Relaxed point defects in Cd2Si2SbAs3 (C2)

Each is one defect in a periodic cell, named by the atoms that it adds and removes. Nearby atoms may have rearranged, and its site needn't be the most stable one. Unless it was free, the lattice is the bulk crystal's, which may come from another functional.

One interstitial As atom (As19Cd12Sb6Si12, charge +1), relaxed in r2SCAN+rVV10:
49
Lattice="3.5107 -8.9583 5.3421 3.5107 8.9583 5.3421 -5.5552 0 10.7277" pbc="T T T"
As 1.073 -1.507 3.794
As 1.22 4.191 3.999
Cd -0.996 0.024 4.609
Sb 3.561 -4.643 5.419
Sb 3.514 7.144 5.423
Cd 1.571 -2.787 6.011
Cd 1.644 2.761 6.178
As -0.368 -4.401 6.793
As -0.402 1.242 6.856
Si 4.116 -6.093 7.482
Si 4.091 5.802 7.496
Si 4.131 -0.201 7.582
As 2.134 -7.274 7.957
As 2.196 4.536 8.041
As 2.153 -1.372 8.114
Si 0.272 -5.958 8.453
Si 0.234 5.711 8.539
Si 0.195 -0.194 8.629
As -1.638 -1.591 9.128
As -1.461 4.183 9.078
As 4.768 1.387 9.205
Cd 2.796 -3.07 10.008
Cd 2.795 2.957 10.049
Cd -3.549 -0.066 10.118
Sb 0.743 -4.805 10.689
Sb 0.765 1.195 10.692
Sb 0.536 7.065 10.707
Cd -1.295 -3.04 11.282
Cd 5.003 -0.036 11.433
Cd -1.231 2.959 11.451
As 3.074 -1.659 12.255
As -3.197 1.411 12.298
As -3.158 -4.571 12.379
Si 1.373 -6.23 12.74
Si 1.287 -0.192 12.766
Si 1.257 5.798 12.823
As -0.756 -1.322 13.185
As -0.623 4.53 13.452
As -0.583 -7.294 13.558
Si -2.61 -0.139 14.001
Si -2.548 -6.083 14.103
As 1.942 1.622 14.179
Si -2.556 5.635 14.186
Cd -0.045 -3.292 14.727
Cd 0.017 3.021 15.472
As 1.401 -1.457 16.13
Sb -1.846 1.089 16.135
Cd 2.27 0.9 16.601
As -0.186 -2.188 17.822

One interstitial As atom (As19Cd12Sb6Si12, charge +3), loosely relaxed in r2SCAN+rVV10:
49
Lattice="3.5107 -8.9583 5.3421 3.5107 8.9583 5.3421 -5.5552 0 10.7277" pbc="T T T"
As 1.155 -1.565 3.783
As 0.948 4.092 3.968
Cd -0.779 0.023 4.642
Sb 3.438 7.133 5.335
Cd 1.62 -2.904 6
Cd 1.556 2.833 6.225
As -0.286 -4.575 6.806
As -0.447 1.301 6.904
Si 3.986 -6.209 7.421
Si 4.109 -0.112 7.452
Si 4.084 5.822 7.455
As 2.077 -7.434 7.967
As 2.183 -1.362 8.025
As 2.124 4.647 8.02
Si 0.253 -6.091 8.52
Si 0.141 5.792 8.537
Si 0.216 -0.182 8.607
As 4.7 1.425 9.123
As -1.596 4.312 9.085
As -1.538 -1.654 9.185
Cd 2.67 -2.986 10.012
Cd 2.73 2.994 9.951
Cd -3.44 0.032 10.148
Sb 0.697 -4.808 10.678
Sb 0.727 1.227 10.664
Sb 0.72 7.104 10.691
Cd 4.953 0.009 11.308
Cd -1.273 3.022 11.361
Cd -1.221 -2.983 11.467
As 3.062 -1.586 12.229
As -3.179 -4.547 12.294
As -3.18 1.434 12.33
Si 1.3 -6.186 12.743
Si 1.262 -0.145 12.729
Si 1.467 5.751 12.794
As -0.986 7.352 13.14
As -0.726 4.751 13.301
As -0.652 -7.375 13.429
As -0.641 -1.34 13.402
Si -2.586 -6.11 13.974
Si -2.583 -0.141 13.996
Si -2.934 5.567 14.2
As 1.82 1.591 14.256
Cd 0.011 -3.045 15.25
Cd -0.059 3.128 15.378
Sb -2 -4.773 16.08
Sb -1.958 1.213 16.065
Cd 2.557 0.46 16.406
As 0.131 -1.9 17.719

One interstitial As atom (As19Cd12Sb6Si12, charge -1), loosely relaxed in r2SCAN+rVV10:
49
Lattice="3.5107 -8.9583 5.3421 3.5107 8.9583 5.3421 -5.5552 0 10.7277" pbc="T T T"
As 1.198 -1.72 3.807
Cd -0.764 -0.109 4.607
Cd 1.401 3.159 5.975
Cd 1.827 -2.917 6.088
As -0.466 1.474 6.768
As -0.09 -4.561 6.887
Si 4.064 5.819 7.335
Si 3.996 -6.2 7.399
Si 3.97 0.169 7.363
As 2.11 -7.442 7.978
As 2.111 -1.099 7.977
As 2.11 4.677 7.979
Si 0.228 -6.195 8.561
Si 0.256 0.168 8.599
Si 0.153 5.818 8.62
As 4.31 -4.57 9.077
As -1.336 -1.421 9.134
As -1.517 4.235 9.146
As 4.694 1.483 9.191
Cd -3.545 -0.111 9.776
Cd 2.396 -2.914 9.869
Cd 2.825 3.17 9.986
Sb 0.502 -4.748 10.637
Sb 0.799 1.423 10.771
Sb 0.752 7.132 10.795
Cd 4.981 -0.106 11.347
Cd -1.504 -2.934 11.412
Cd -1.544 2.64 11.583
As 3.021 -1.717 12.155
As -3.488 1.088 12.235
As -1.425 5.062 12.405
Si 1.262 -6.05 12.682
Si 1.307 -0.21 12.685
Si 1.724 5.861 12.856
As -0.667 -7.256 13.345
As -0.667 -1.351 13.345
Si -2.59 -6.043 14.006
Si -2.643 -0.212 14.008
As 0.084 5.075 14.272
As 2.154 1.099 14.455
Cd 0.218 2.662 15.11
Cd 0.184 -2.932 15.272
Sb -2.12 1.427 15.918
Sb -2.099 7.125 15.886
Sb -1.827 -4.746 16.057
Cd 2.201 -0.11 16.915
As 0.189 4.242 17.543
As -0.005 -1.427 17.556
Si 0.446 -3.109 19.166

One interstitial As atom (As19Cd12Sb6Si12, charge -3), loosely relaxed in r2SCAN+rVV10:
49
Lattice="3.5107 -8.9583 5.3421 3.5107 8.9583 5.3421 -5.5552 0 10.7277" pbc="T T T"
As 1.167 -1.724 3.76
Cd -0.918 -0.279 4.558
Sb 3.46 1.391 5.317
Cd 1.383 3.115 6.009
Cd 1.773 -2.896 6.086
As -0.493 1.336 6.664
As -0.207 -4.498 6.894
Si 4.061 5.797 7.285
Si 4.124 -6.144 7.442
Si 3.835 0.184 7.551
As 2.217 -7.39 8.011
As 2.083 4.715 7.964
As 1.99 -1.145 8.067
Si 0.249 -6.18 8.488
Si 0.046 5.786 8.535
Si 0.097 0.1 8.591
As -1.4 3.986 8.993
As 4.582 -4.514 9.092
As -1.521 -1.442 9.146
As 4.578 1.525 9.321
Cd 2.558 -3.02 9.841
Cd -3.544 0.068 10.001
Cd 2.682 3.212 10.016
Sb 0.541 -4.763 10.58
Sb 0.621 1.477 10.741
Sb 0.518 7.052 10.807
Cd -1.5 -3.01 11.334
Cd 5.001 -0.078 11.421
As -1.829 5.211 11.778
As 3.013 -1.691 12.095
As -3.155 1.309 12.369
Si 1.24 -6.164 12.563
Si 1.281 -0.184 12.612
Cd -1.034 2.913 12.568
Si 1.467 5.776 12.919
As -0.727 -7.314 13.34
As -0.668 -1.378 13.316
Si -2.649 -6.086 14.099
Si -2.628 -0.227 14.084
As 2.312 0.991 14.401
As -0.03 4.818 14.366
Cd 0.21 -3.198 14.974
Cd 0.4 2.47 15.365
Sb -2.081 7.187 15.876
Sb -1.839 -4.722 16.068
Cd 1.945 -0.164 16.947
As -0.315 -1.407 17.469
As 0.226 4.203 17.607
Si 0.622 -2.976 18.984

One interstitial As atom (As19Cd12Sb6Si12, charge +2, atomic moments summing to 0.5 μB), relaxed in r2SCAN+rVV10:
49
Lattice="3.5107 -8.9583 5.3421 3.5107 8.9583 5.3421 -5.5552 0 10.7277" pbc="T T T"
As 1.039 -1.497 3.786
As 1.194 4.203 3.95
Cd -0.991 0.06 4.65
Sb 3.484 -4.751 5.43
Sb 3.483 7.11 5.404
Cd 1.565 -2.806 5.966
Cd 1.64 2.801 6.148
As -0.375 -4.398 6.787
As -0.394 1.291 6.891
Si 4.103 -6.155 7.488
Si 4.095 -0.196 7.517
Si 4.061 5.795 7.503
As 2.106 -7.316 7.949
As 2.162 -1.414 8.077
As 2.178 4.517 8.062
Si 0.27 -5.959 8.438
Si 0.209 -0.214 8.606
Si 0.228 5.719 8.553
As -1.617 -1.607 9.134
As 4.747 1.363 9.159
As -1.483 4.23 9.156
Cd 2.79 -3.062 10.017
Cd -3.556 -0.132 10.113
Cd 2.778 2.929 10.065
Sb 0.749 -4.823 10.697
Sb 0.773 1.133 10.694
Sb 0.549 7.073 10.714
Cd -1.25 -3.028 11.303
Cd 4.991 -0.043 11.39
Cd -1.212 2.892 11.457
As 3.078 -1.664 12.263
As -3.201 1.373 12.273
As -3.147 -4.537 12.394
Si 1.372 -6.197 12.806
Si 1.265 -0.244 12.782
Si 1.248 5.789 12.837
As -0.756 -1.39 13.277
As -0.619 4.494 13.436
As -0.572 -7.314 13.585
Si -2.631 -0.16 13.983
Si -2.558 -6.114 14.059
As 1.872 1.666 14.109
Si -2.546 5.601 14.15
Cd -0.08 -3.268 14.959
Cd -0.016 3.054 15.524
As 1.463 -1.251 16.101
Sb -1.876 1.1 16.092
Cd 2.514 1.127 16.505
As -0.041 -2.083 17.783

One interstitial Sb atom (As18Cd12Sb7Si12, charge +1), loosely relaxed in r2SCAN+rVV10:
49
Lattice="3.5107 -8.9583 5.3421 3.5107 8.9583 5.3421 -5.5552 0 10.7277" pbc="T T T"
As 1.083 -1.501 3.789
As 1.227 4.153 4.042
Cd -0.952 0.058 4.608
Sb 3.553 -4.623 5.446
Sb 3.507 7.132 5.437
Cd 1.557 -2.763 6.014
Cd 1.692 2.703 6.191
As -0.358 -4.394 6.791
As -0.39 1.243 6.877
Si 4.121 -6.088 7.496
Si 4.094 5.794 7.508
Si 4.099 -0.223 7.609
As 2.142 -7.282 7.942
As 2.21 4.507 8.032
As 2.117 -1.375 8.14
Si 0.292 -5.957 8.439
Si 0.268 5.709 8.542
Si 0.171 -0.196 8.652
As -1.671 -1.588 9.11
As -1.457 4.214 9.087
As 4.777 1.374 9.204
Cd 2.811 -3.08 10.012
Cd -3.563 -0.074 10.141
Cd 2.802 2.948 10.057
Sb 0.76 -4.82 10.687
Sb 0.769 1.193 10.705
Sb 0.629 7.08 10.675
Cd -1.32 -3.094 11.206
Cd 4.995 -0.047 11.429
Cd -1.231 2.96 11.446
As 3.079 -1.668 12.261
As -3.196 1.418 12.304
As -3.152 -4.579 12.401
Si 1.403 -6.217 12.762
Si 1.285 -0.215 12.78
Si 1.262 5.802 12.801
As -0.791 -1.336 13.082
As -0.627 4.542 13.441
As -0.55 -7.27 13.596
Si -2.599 -0.159 13.98
Si -2.536 -6.085 14.13
As 1.923 1.663 14.135
Si -2.566 5.618 14.21
Cd -0.114 -3.334 14.619
Cd -0.011 3.05 15.48
Sb 1.337 -1.37 16.117
Sb -1.805 1.042 16.125
Cd 2.323 1.093 16.59
As -0.308 -2.261 17.9

One interstitial Sb atom (As18Cd12Sb7Si12, charge +3), loosely relaxed in r2SCAN+rVV10:
49
Lattice="3.5107 -8.9583 5.3421 3.5107 8.9583 5.3421 -5.5552 0 10.7277" pbc="T T T"
As 1.276 -1.689 3.822
As 1.225 4.339 3.849
Cd -0.747 -0.12 4.543
Cd 3.64 -1.837 5.602
Cd 1.473 2.934 6.087
Cd 1.34 -3.169 6.232
As -0.391 1.202 6.8
Si 4.169 5.726 7.434
Si 4.202 -6.183 7.522
Si 4.078 0.127 7.711
As 2.2 -7.336 7.986
As 2.227 4.543 8.009
As 2.2 -1.292 8.12
Si 0.305 5.753 8.52
Si 0.25 -6.177 8.622
Si 0.172 -0.199 8.606
As -1.265 3.985 8.933
As -1.583 -1.632 9.183
As 4.775 1.617 9.369
Cd 2.779 -3.047 9.986
Cd 2.636 2.978 10.036
Cd -3.493 -0.044 10.065
Sb 0.688 7.132 10.647
Sb 0.774 -4.815 10.686
Sb 0.724 1.097 10.748
Cd -1.197 -3.026 11.402
Cd 5.083 -0.043 11.421
Cd -1.187 2.96 11.469
As 3.148 -1.66 12.212
As -3.098 1.331 12.303
As 2.957 4.268 12.29
Si 1.301 -6.359 12.619
Si 1.395 -0.23 12.825
Si 1.266 5.854 12.803
As -0.616 -7.452 13.396
As -0.678 4.655 13.37
As -0.519 -1.496 13.457
Si -2.458 -6.099 13.922
Si -2.494 -0.19 14.04
Si -2.597 5.824 14.054
As 1.948 1.367 14.474
Cd 0.037 3.009 15.276
Sb 0.655 -3.237 15.402
Sb -1.778 -4.807 16.074
Sb -1.959 1.281 16.139
Sb -1.981 7.16 16.135
Cd 2.225 0 16.703
As 0.393 4.336 17.556
As 0.241 -1.393 17.86

One interstitial Sb atom (As18Cd12Sb7Si12, charge -1), loosely relaxed in r2SCAN+rVV10:
49
Lattice="3.5107 -8.9583 5.3421 3.5107 8.9583 5.3421 -5.5552 0 10.7277" pbc="T T T"
As 1.196 -1.784 3.887
Cd -0.761 -0.136 4.589
Sb 3.404 1.436 5.196
Cd 1.366 3.173 5.968
Cd 1.865 -2.987 6.152
As -0.483 1.458 6.738
As -0.106 -4.575 6.896
Si 3.972 -6.205 7.439
Si 3.977 0.201 7.379
Si 4.054 5.823 7.371
As 2.069 -7.437 8.004
As 2.127 -1.09 7.963
As 2.084 4.683 7.968
Si 0.181 -6.206 8.577
Si 0.282 0.183 8.565
Si 0.125 5.809 8.619
As 4.229 -4.548 9.1
As -1.516 4.185 9.133
As -1.264 -1.418 9.154
As 4.665 1.499 9.231
Cd -3.489 -0.129 9.718
Cd 2.306 -2.886 9.883
Cd 2.79 3.203 9.987
Sb 0.454 -4.757 10.646
Sb 0.78 1.418 10.749
Sb 0.748 7.125 10.797
Cd -1.549 -2.959 11.448
Cd 4.962 -0.102 11.371
Cd -1.692 2.322 11.541
As 3.003 -1.719 12.156
As -3.7 0.907 12.296
Sb -1.425 4.897 12.336
Si 1.248 -6.067 12.661
Si 1.287 -0.214 12.672
Si 1.746 5.885 12.876
As -0.684 -7.267 13.335
As -0.683 -1.36 13.355
Si -2.602 -6.054 14.039
Si -2.669 -0.258 14.065
As 0.154 5.13 14.355
As 2.093 1.101 14.454
Cd 0.167 2.681 15.085
Cd 0.206 -2.929 15.265
Sb -2.088 7.161 15.921
Sb -1.782 -4.773 16.075
Cd 2.191 -0.119 16.901
As -0.021 -1.416 17.579
As 0.15 4.217 17.578
Si 0.374 -3.073 19.242

One interstitial Sb atom (As18Cd12Sb7Si12, charge -3), loosely relaxed in r2SCAN+rVV10:
49
Lattice="3.5107 -8.9583 5.3421 3.5107 8.9583 5.3421 -5.5552 0 10.7277" pbc="T T T"
As 1.353 -1.608 3.701
As 1.173 4.219 3.836
Cd -0.459 0.228 4.39
Sb 3.392 1.332 5.231
Sb 3.43 7.018 5.224
Cd 1.179 2.81 6.037
Cd 1.321 -2.942 6.095
As -0.801 1.301 6.979
Si 4.068 -6.072 7.356
Si 3.75 0.094 7.4
Si 4.022 5.813 7.363
As 2.119 -7.282 7.826
As 2.085 4.488 7.882
As 1.833 -1.178 7.978
Si 0.21 -6.12 8.628
Si 0.293 5.859 8.572
Si -0.124 -0.197 8.719
As 4.572 1.548 9.141
As -1.842 -1.681 9.252
Cd 2.888 -2.855 9.708
Cd -3.779 0.012 9.873
Cd 2.691 3.136 10.081
Sb 1.643 6.862 10.501
Sb 0.89 -4.679 10.67
Sb 0.675 1.267 10.703
Cd 4.99 -0.056 11.221
Cd -1.192 -3 11.447
Cd -1.274 3.101 11.507
As 3.077 -1.664 12.14
As -3.256 1.411 12.109
As -3.183 -4.54 12.324
As 2.948 4.401 12.388
Si 1.395 -0.138 12.749
Si 1.221 -5.904 12.929
Si 0.899 5.71 12.886
As -0.763 -7.142 13.34
As -0.557 -1.286 13.37
Si -2.527 -0.079 13.828
As -0.385 3.966 13.841
Si -2.31 5.304 14.008
Si -2.658 -5.973 14.104
As 1.9 -4.382 14.615
As 2.245 1.127 14.601
Cd 0.031 -2.573 15.559
Cd 0.373 2.458 15.868
Sb -2.005 -4.517 16.111
Cd 3.703 0.186 16.632
Sb 2.062 -1.933 17.48
As -0.602 -1.805 18.149

One interstitial Sb atom (As18Cd12Sb7Si12, charge +2, atomic moments summing to 0.5 μB), loosely relaxed in r2SCAN+rVV10:
49
Lattice="3.5107 -8.9583 5.3421 3.5107 8.9583 5.3421 -5.5552 0 10.7277" pbc="T T T"
As 1.084 -1.529 3.79
As 1.207 4.142 3.994
Cd -0.94 -0.001 4.625
Sb 3.483 -4.776 5.371
Sb 3.467 7.13 5.397
Cd 1.569 -2.837 5.984
Cd 1.659 2.749 6.186
As -0.41 -4.392 6.772
As -0.424 1.287 6.901
Si 4.102 -6.14 7.477
Si 4.062 5.8 7.476
Si 4.013 -0.264 7.584
As 2.117 -7.291 7.97
As 2.049 -1.414 8.109
As 2.175 4.539 8.053
Si 0.268 -5.925 8.424
Si 0.227 5.765 8.506
Si 0.13 -0.205 8.65
As -1.471 4.291 9.147
As -1.688 -1.596 9.163
As 4.732 1.34 9.151
Cd 2.822 -3.076 9.988
Cd 2.785 2.935 10.039
Cd -3.605 -0.068 10.109
Sb 0.759 -4.786 10.695
Sb 0.746 1.191 10.693
Sb 0.489 7.048 10.709
Cd -1.277 -3.042 11.309
Cd 5.004 -0.003 11.409
Cd -1.237 2.951 11.454
As 3.076 -1.63 12.217
As -3.199 1.392 12.277
As -3.167 -4.556 12.361
Si 1.378 -6.146 12.82
Si 1.298 -0.178 12.765
Si 1.225 5.801 12.849
As -0.735 -1.332 13.231
As -0.561 -7.316 13.517
As -0.625 4.493 13.465
Si -2.576 -6.157 13.994
Si -2.625 -0.137 13.988
Si -2.567 5.586 14.179
As 1.996 1.593 14.253
Cd -0.122 -3.287 14.863
Cd 0.065 2.992 15.491
Sb -1.824 1.056 16.129
Sb 1.175 -0.974 16.227
Cd 3.306 0.955 16.396
As -0.327 -2.28 17.866

One interstitial Sb atom (As18Cd12Sb7Si12, charge -2, atomic moments summing to 0.5 μB), loosely relaxed in r2SCAN+rVV10:
49
Lattice="3.5107 -8.9583 5.3421 3.5107 8.9583 5.3421 -5.5552 0 10.7277" pbc="T T T"
As 1.279 -1.605 3.745
As 1.162 4.226 3.854
Cd -0.46 0.27 4.498
Sb 3.44 1.247 5.291
Sb 3.441 7.049 5.251
Cd 1.302 2.817 6.042
Cd 1.436 -2.993 6.071
As -0.687 1.347 7.003
Si 4.063 -6.102 7.396
Si 4.026 5.807 7.383
Si 3.773 0.044 7.496
As 2.111 -7.311 7.866
As 2.104 4.497 7.913
As 1.85 -1.232 7.997
Si 0.209 -6.1 8.592
Si 0.276 5.837 8.559
Si -0.091 -0.203 8.713
As 4.588 1.535 9.174
As -1.582 4.516 9.237
As -1.837 -1.648 9.274
Cd 2.847 -2.894 9.775
Cd -3.763 0.035 9.945
Cd 2.692 3.139 10.104
Sb 1.538 6.863 10.542
Sb 0.864 -4.716 10.673
Sb 0.702 1.241 10.698
Cd 4.99 -0.056 11.259
Cd -1.184 -3.014 11.435
Cd -1.272 3.04 11.452
As 3.071 -1.648 12.169
As -3.244 1.396 12.18
As -3.169 -4.54 12.334
As 2.98 4.454 12.377
Si 1.364 -0.143 12.763
Si 1.245 -5.943 12.906
Si 0.948 5.777 12.903
As -0.701 -7.211 13.332
As -0.579 -1.317 13.365
As -0.482 4.097 13.721
Si -2.541 -0.124 13.876
Si -2.403 5.466 13.961
Si -2.625 -6.042 14.056
As 2.147 1.237 14.555
Cd 0.096 -2.668 15.477
Cd 0.259 2.624 15.739
Sb -1.941 -4.612 16.082
Cd 3.656 0.281 16.494
Sb 1.966 -1.793 17.42
As -0.662 -1.928 18.063

One interstitial Si atom (As18Cd12Sb6Si13, charge +4), relaxed in r2SCAN+rVV10:
49
Lattice="3.5107 -8.9583 5.3421 3.5107 8.9583 5.3421 -5.5552 0 10.7277" pbc="T T T"
As 1.383 4.307 3.712
As 1.144 -1.759 3.79
Cd -0.732 -0.094 4.64
Sb 3.146 1.102 5.354
Cd 1.503 -3.022 6.109
Cd 1.194 3.067 6.173
As -0.547 1.28 6.914
Si 3.917 -6.134 7.363
Si 4.029 5.778 7.36
Si 4.116 -0.064 7.487
As 2.183 -1.327 7.976
As 2.084 4.638 7.995
As 2.103 -7.39 8.06
Si 0.176 -6.149 8.587
Si 0.197 -0.193 8.617
Si 0.192 5.879 8.598
As -1.513 -1.712 9.193
As 4.659 1.479 9.15
Cd -3.408 -0.025 9.845
Cd 2.656 2.998 9.933
Cd 2.619 -2.792 10.116
Sb 0.821 -4.797 10.644
Sb 0.711 1.179 10.699
Sb 0.719 7.137 10.754
Cd -1.212 3.067 11.079
Cd 5.036 0.07 11.335
Cd -1.197 -3.073 11.445
As 3.102 4.286 12.195
As 3.125 -1.472 12.305
As -3.216 1.381 12.375
Si 1.277 -6.121 12.765
Si 1.237 -0.147 12.806
Si 1.41 5.761 12.786
As -0.781 4.704 13.189
As -0.652 -7.271 13.4
As -0.647 -1.421 13.396
Si -2.585 6.081 13.933
Si -2.604 -6.103 13.966
Si -2.643 -0.357 13.965
Si -2.283 2.89 14.036
As 1.851 -4.462 14.338
As 1.877 1.383 14.502
Cd -0.032 -2.942 15.424
Cd 0.044 2.974 15.409
Sb -2.037 -4.726 16.04
Sb -1.972 7.3 16.094
Cd 2.355 0.095 16.756
As 0.335 -1.43 17.542
As 0.285 4.358 17.578

One interstitial Si atom (As18Cd12Sb6Si13, charge +3, atomic moments summing to 0.5 μB), relaxed in r2SCAN+rVV10:
49
Lattice="3.5107 -8.9583 5.3421 3.5107 8.9583 5.3421 -5.5552 0 10.7277" pbc="T T T"
As 1.237 4.391 3.704
As 1.155 -1.69 3.795
Cd -0.729 -0.032 4.637
Sb 3.368 1.14 5.351
Cd 1.501 -2.999 6.082
Cd 1.347 3.004 6.111
As -0.49 1.32 6.916
Si 3.898 -6.123 7.353
Si 4.045 5.793 7.398
Si 4.089 -0.123 7.515
As 2.074 -7.372 8.035
As 2.16 -1.368 8.013
As 2.096 4.623 7.985
Si 0.161 -6.131 8.587
Si 0.205 -0.181 8.617
Si 0.194 5.854 8.597
As 4.66 1.453 9.147
As -1.523 -1.683 9.173
Cd -3.47 -0.062 9.844
Cd 2.678 3.009 9.945
Cd 2.648 -2.879 10.099
Sb 0.785 -4.807 10.671
Sb 0.724 1.194 10.698
Sb 0.744 7.18 10.7
Cd -1.246 3.033 11.187
Cd 5.002 0.046 11.345
Cd -1.212 -3.049 11.425
As 3.092 4.323 12.201
As 3.099 -1.521 12.289
As -3.284 1.357 12.308
Si 1.391 5.818 12.748
Si 1.29 -6.129 12.783
Si 1.246 -0.148 12.797
As -0.713 4.674 13.303
As -0.649 -7.296 13.386
As -0.652 -1.408 13.376
Si -2.564 6.027 13.941
Si -2.598 -6.117 13.96
Si -2.616 -0.296 13.972
Si -2.403 2.926 14.005
As 1.869 -4.502 14.4
As 1.884 1.392 14.487
Cd -0.025 -2.936 15.403
Cd 0.042 2.978 15.418
Sb -2.045 -4.722 16.021
Sb -2.006 7.269 16.104
Cd 2.329 0.075 16.734
As 0.336 -1.465 17.566
As 0.297 4.372 17.597

One interstitial Si atom (As18Cd12Sb6Si13, charge +1, atomic moments summing to 0.5 μB), loosely relaxed in r2SCAN+rVV10:
49
Lattice="3.5107 -8.9583 5.3421 3.5107 8.9583 5.3421 -5.5552 0 10.7277" pbc="T T T"
As 1.136 -1.564 3.779
As 1.095 4.146 3.938
Cd -0.828 0.024 4.655
Sb 3.481 7.124 5.315
Sb 3.523 -4.743 5.409
Cd 1.534 -2.912 6.017
Cd 1.529 2.876 6.202
As -0.403 -4.474 6.87
As -0.458 1.323 6.926
Si 4.044 5.83 7.441
Si 4.033 -6.204 7.455
Si 4.105 -0.17 7.454
As 2.085 -7.397 7.967
As 2.185 -1.39 8.038
As 2.145 4.609 8.073
Si 0.25 -6.043 8.5
Si 0.23 -0.203 8.6
Si 0.194 5.814 8.562
As 4.712 1.405 9.114
As -1.531 -1.641 9.186
As -1.515 4.325 9.156
Cd 2.749 -3.047 9.982
Cd -3.505 -0.075 10.007
Cd 2.778 3.006 10.052
Sb 0.72 -4.785 10.681
Sb 0.76 1.194 10.66
Sb 0.621 7.171 10.709
Cd 5.009 -0.03 11.319
Cd -1.241 -2.997 11.442
Cd -1.269 2.912 11.411
As 3.084 -1.626 12.21
As -3.236 1.348 12.254
Si 1.285 -0.197 12.724
Si 1.333 -6.107 12.788
Si 1.217 5.816 12.843
Si -1.064 7.617 12.835
As -0.643 -1.365 13.401
As -0.685 4.513 13.409
As -0.622 -7.247 13.455
Si -2.59 -6.07 14.029
Si -2.596 -0.156 13.974
Si -2.699 5.574 14.08
As 1.857 1.585 14.194
Cd 0.006 -3.097 15.232
Cd -0.05 3.001 15.461
Sb -2.002 1.171 16.09
Cd 2.454 0.611 16.449
As 0.164 -1.905 17.657
As 0.313 4.411 17.662

As in place of one Cd atom (As19Cd11Sb6Si12, charge +3), relaxed in r2SCAN+rVV10:
48
Lattice="3.5107 -8.9583 5.3421 3.5107 8.9583 5.3421 -5.5552 0 10.7277" pbc="T T T"
As 1.144 -1.613 3.839
As 1.191 4.432 3.772
As -0.763 -0.038 4.66
Sb 3.471 -4.834 5.397
Cd 1.552 3.059 5.973
Cd 1.51 -3.02 6.106
As -0.392 1.402 6.846
Si 4.109 -0.15 7.442
Si 3.963 5.804 7.409
Si 4.123 -6.153 7.495
As 2.17 -1.371 7.997
As 2.081 4.577 8.046
As 2.152 -7.426 8.083
Si 0.182 5.843 8.539
Si 0.225 -0.206 8.569
Si 0.145 -6.194 8.669
As -1.573 -1.601 9.137
As -1.565 4.359 9.148
As 4.689 1.373 9.165
Cd 2.716 -2.988 9.98
Cd -3.505 -0.004 10.023
Cd 2.713 2.926 9.987
Sb 0.701 -4.751 10.687
Sb 0.677 1.191 10.679
Sb 0.734 7.228 10.698
Cd -1.33 -3.004 11.39
Cd 5.008 -0.056 11.383
Cd -1.272 2.998 11.411
As 3.03 -1.589 12.213
As 3.122 4.285 12.23
As -3.192 1.377 12.277
Si 1.24 -6.104 12.766
Si 1.204 -0.192 12.781
Si 1.4 5.798 12.808
As -0.61 4.678 13.303
As -0.646 -7.328 13.424
As -0.721 -1.444 13.401
Si -2.606 -6.142 13.995
Si -2.583 -0.109 13.999
Si -2.552 5.852 13.953
As 1.822 1.374 14.467
Cd -0.044 3.081 15.327
Cd -0.054 -3.043 15.399
Sb -2.01 1.239 16.088
Sb -2.017 7.192 16.055
Cd 2.211 0.108 16.756
As 0.34 -1.59 17.591
As 0.24 4.407 17.684

Sb in place of one Cd atom (As18Cd11Sb7Si12, charge +1), loosely relaxed in r2SCAN+rVV10:
48
Lattice="3.5107 -8.9583 5.3421 3.5107 8.9583 5.3421 -5.5552 0 10.7277" pbc="T T T"
As 1.266 -1.861 3.611
As 1.179 4.383 3.771
Sb -0.418 0.007 4.692
Sb 3.397 1.202 5.275
Sb 3.477 -4.782 5.363
Cd 1.508 -2.967 6.064
Cd 1.365 2.959 6.05
As -0.618 1.49 7.072
Si 4.06 5.628 7.279
Si 4.076 -6.147 7.441
Si 4.044 -0.097 7.4
As 2.116 -7.398 8.004
As 2.093 -1.301 7.992
As 2.104 4.536 8.007
Si 0.25 5.869 8.573
Si 0.175 -6.178 8.695
Si 0.158 -0.109 8.657
As 4.631 1.41 9.14
As -1.582 -1.608 9.197
As -1.598 4.545 9.271
Cd 2.73 -2.966 9.924
Cd -3.552 -0.03 10.008
Cd 2.703 2.998 10.046
Sb 0.767 -4.757 10.74
Sb 0.867 7.256 10.69
Sb 0.714 1.21 10.759
Cd 5.003 -0.052 11.325
Cd -1.303 -3.047 11.421
Cd -1.299 2.985 11.404
As 3.066 -1.61 12.205
As -3.227 1.356 12.257
As 3.129 4.34 12.299
Si 1.276 -0.199 12.804
Si 1.372 5.83 12.821
Si 1.214 -5.955 12.957
As -0.637 4.668 13.304
As -0.661 -1.422 13.38
As -0.657 -7.273 13.467
Si -2.601 -0.223 13.913
Si -2.59 5.838 13.927
Si -2.636 -6.136 13.979
As 1.898 1.327 14.513
Cd -0.102 2.912 15.201
Cd -0.099 -2.916 15.454
Sb -2.049 7.137 16.039
Cd 2.344 0.079 16.808
As 0.299 4.209 17.494
As 0.331 -1.511 17.622
